Relaxed point defects in Hg2CdS3 (Cc)

Each is one defect in a periodic cell, named by the atoms that it adds and removes. Nearby atoms may have rearranged, and its site needn't be the most stable one. Unless it was free, the lattice is the bulk crystal's, which may come from another functional.

Hg in place of one S atom (Cd8Hg17S23), relaxed in r2SCAN+rVV10:
48
Lattice="6.0081 -6.2342 -6.7921 6.0081 6.2342 -6.7921 8.391 -6.2342 6.7931" pbc="T T T"
Hg 14.446 -2.937 -10.279
Hg 10.794 -0.842 -10.154
S 9.636 -3.067 -9.474
S 13.226 -0.938 -9.334
S 9.632 1.178 -9.282
Hg 9.948 -3.615 -7.086
Cd 6.173 -0.712 -6.967
Cd 13.19 -0.92 -6.795
Hg 6.104 3.309 -6.773
Hg 13.303 -5.19 -6.713
Hg 8.661 0.539 -6.736
S 8.439 -5.379 -6.01
S 15.735 -5.11 -6.001
S 11.624 0.866 -5.991
S 8.489 3.105 -5.989
S 12.107 -3.076 -5.941
Hg 8.31 -2.096 -5.358
Cd 8.433 -5.138 -3.474
Cd 15.705 -5.085 -3.468
Hg 4.787 -3.1 -3.519
Cd 11.967 1.048 -3.512
Cd 4.841 1.073 -3.513
Hg 12.008 -7.261 -3.416
Hg 11.98 -3.11 -3.357
S 14.457 -7.162 -2.687
Hg 8.317 -1.002 -2.663
S 10.841 -9.348 -2.586
S 10.796 -5.188 -2.568
S 14.415 -3.088 -2.571
S 3.66 -0.966 -2.629
S 7.203 1.189 -2.551
S 10.828 -0.997 -2.495
S 7.164 -3.201 -2.41
Cd 3.686 -1.162 -0.106
Hg 14.384 -11.282 -0.02
Hg 10.905 -9.228 -0.034
Hg 10.759 -5.126 0.023
Cd 10.821 -1.042 0.059
Hg 6.933 -3.368 0.202
S 13.378 -9.066 0.724
S 9.586 -7.23 0.825
S 13.198 -5.049 0.767
S 9.489 -3.069 0.784
S 6.054 -1.032 0.799
S 13.211 -0.914 0.851
Hg 9.531 -3.104 3.347
Hg 9.607 -7.236 3.413
S 8.346 -5.166 4.196

Hg in place of one S atom (Cd16Hg33S47, charge +2), relaxed in r2SCAN+rVV10:
96
Lattice="14.3991 0 0.001 -2.4083 12.4685 6.7923 -2.4083 -12.4685 6.7923" pbc="T T T"
S 13.194 -1.044 0.843
S 5.953 -1.027 0.865
S 2.372 1.026 0.874
S 9.627 1.012 0.886
Cd 6.017 -5.192 3.385
Cd 13.177 -5.176 3.387
Hg 2.415 -3.06 3.358
Hg 9.577 -3.1 3.398
Hg 6.001 -1.094 3.417
Hg -1.194 -1.012 3.378
Cd 2.411 1.02 3.405
Cd 9.585 1.042 3.41
Hg 13.128 3.155 3.442
Hg 9.567 5.212 3.396
Hg 5.979 3.049 3.478
Hg 2.343 5.211 3.965
S 12.006 -7.254 4.22
S 1.18 -5.213 4.181
S 12.003 -3.111 4.211
S 11.974 1.042 4.24
S 1.164 3.059 4.249
S 8.394 3.113 4.237
S 8.356 7.283 4.233
S 4.839 -7.263 4.259
S 8.395 -5.191 4.254
S 4.781 -3.166 4.272
S 1.19 -1.025 4.267
S 8.394 -1.018 4.27
S 4.768 0.995 4.271
S 4.812 5.206 4.251
S 11.967 5.23 4.276
S 1.149 7.347 4.259
Hg 1.47 -9.779 6.591
Cd 11.569 -7.274 6.639
Hg 1.432 -4.77 6.589
Hg 11.97 -11.46 6.729
Hg 11.963 -3.085 6.716
Hg 4.843 -11.463 6.827
Hg 8.378 -9.376 6.802
Cd 4.813 -7.28 6.767
Hg 8.361 -5.186 6.8
Hg 4.843 -3.095 6.823
Cd 1.16 -1.055 6.789
Cd 8.395 -1.037 6.793
Hg 4.782 1.003 6.832
Hg 11.968 1.04 6.781
Hg 8.4 3.07 6.783
Cd -2.41 5.204 6.805
Cd 4.829 5.195 6.807
Hg 8.404 7.3 6.777
Hg 11.952 9.329 6.773
Hg 4.788 9.369 6.836
Cd 1.171 11.422 6.781
Cd 8.403 11.417 6.795
Hg 1.198 3.07 6.855
Hg 1.19 7.294 6.874
S 7.182 -7.283 7.643
S 10.776 -1.042 7.637
S -0.029 1.001 7.641
S 3.61 3.133 7.636
S 10.8 3.135 7.631
S -0.024 5.18 7.625
S 7.214 5.187 7.602
S -0.036 9.377 7.625
S 7.196 9.365 7.647
S 10.811 -9.378 7.676
S 3.629 -9.32 7.694
Hg 0.019 -7.275 7.651
S 3.612 -5.235 7.673
S 10.8 -5.17 7.667
S -0.053 -3.115 7.682
S 7.216 -3.1 7.672
S 3.539 -1.069 7.657
S 7.189 1.014 7.659
S 3.604 7.25 7.651
S 10.789 7.251 7.662
Hg 7.149 5.208 10.12
Cd 3.561 -5.165 10.201
Cd 10.758 -5.208 10.189
Hg 7.172 -3.095 10.23
Hg -3.598 -1.072 10.173
Hg 3.586 -0.979 10.207
Cd 7.175 1.041 10.18
Cd -0.029 1.055 10.152
Hg 3.622 3.092 10.189
Hg 10.721 3.088 10.156
Hg 0.086 5.198 10.164
Hg 0.049 -3.054 10.255
S 9.587 -3.134 11.03
S 9.571 1.016 11.009
S -1.239 3.147 10.981
S 6.018 3.118 11.05
S 2.418 -3.101 11.069
S -1.215 -0.996 11.052
S 5.982 -1.007 11.064
S 2.335 1.073 11.063
